Relaxed structures: Fm-3m VN(100) on P4/mmm TiAlN2(001) [rock salt (100)]

1 cell of VN(100) on 1 of TiAlN2(001), with [01-1] along [100]; the film is strained by +0.9% and +0.9% in the plane and −0.2% along its normal. The learned potential PET-MAD placed the film on the substrate, for up to three pairs of terminations. DFT then relaxed up to 6 Å on each side of the interface, with the rest of the substrate held and the rest of the film rigid, and the same atoms of each slab alone.

The interface (3 Al, 12 N, 3 Ti and 6 V atoms), relaxed in r2SCAN+rVV10:
24
Lattice="2.9234 0 0 0 2.9234 0 0 0 35.84" pbc="T T F"
N 1.457 1.462 6.516
Al 2.923 0.003 6.603
N 2.923 0 8.681
Ti 1.461 1.462 8.675
Al 0 0 10.759
N 1.462 1.462 10.759
N 0 0 12.84
Ti 1.462 1.462 12.854
N 1.462 1.462 14.941
Al 0 0 14.997
N 0.001 0 16.974
Ti 1.462 1.462 17.192
V 0.06 2.923 19.139
N 1.498 1.461 19.207
N 2.843 0 21.183
V 1.312 1.462 21.22
N 1.595 1.459 23.214
V 0.211 2.92 23.195
N 2.899 0 25.21
V 1.438 1.462 25.21
N 1.445 1.463 27.237
V 2.905 2.923 27.335
V 1.439 1.463 29.136
N 2.905 0.004 29.374

The strained slab of Fm-3m VN(100) alone (6 N and 6 V atoms), relaxed in r2SCAN+rVV10:
12
Lattice="2.9234 0 0 0 2.9234 0 0 0 24" pbc="T T F"
N 1.494 1.461 6.758
V 0.024 0.002 7.004
V 1.5 1.455 8.836
N 0.035 2.918 8.921
N 1.498 1.455 10.956
V 0.04 2.922 11.033
V 1.495 1.456 13.013
N 0.034 2.918 13.013
N 1.503 1.457 15.04
V 0.039 2.917 15.138
V 1.497 1.457 16.939
N 0.04 2.922 17.177

The interface (3 Al, 12 N, 3 Ti and 6 V atoms), relaxed in r2SCAN+rVV10:
24
Lattice="2.9234 0 0 0 2.9234 0 0 0 35.84" pbc="T T F"
Ti 1.457 1.46 6.644
N 2.918 2.923 6.594
Al 0 0 8.651
N 1.46 1.462 8.651
N 0 0 10.731
Ti 1.462 1.462 10.731
Al 2.922 0 12.838
N 1.461 1.462 12.821
N 2.922 0 14.9
Ti 1.46 1.462 14.957
N 1.463 1.462 17.012
Al 2.923 0 17.099
N 0.005 0.001 19.012
V 1.411 1.46 19.285
V 0.403 0.015 21.043
N 1.813 1.475 21.235
N 0.26 0.013 23.191
V 1.668 1.476 23.245
V 0.311 0.008 25.245
N 1.773 1.47 25.245
N 0.319 0.009 27.272
V 1.779 1.469 27.37
V 0.313 0.01 29.171
N 1.779 1.474 29.409
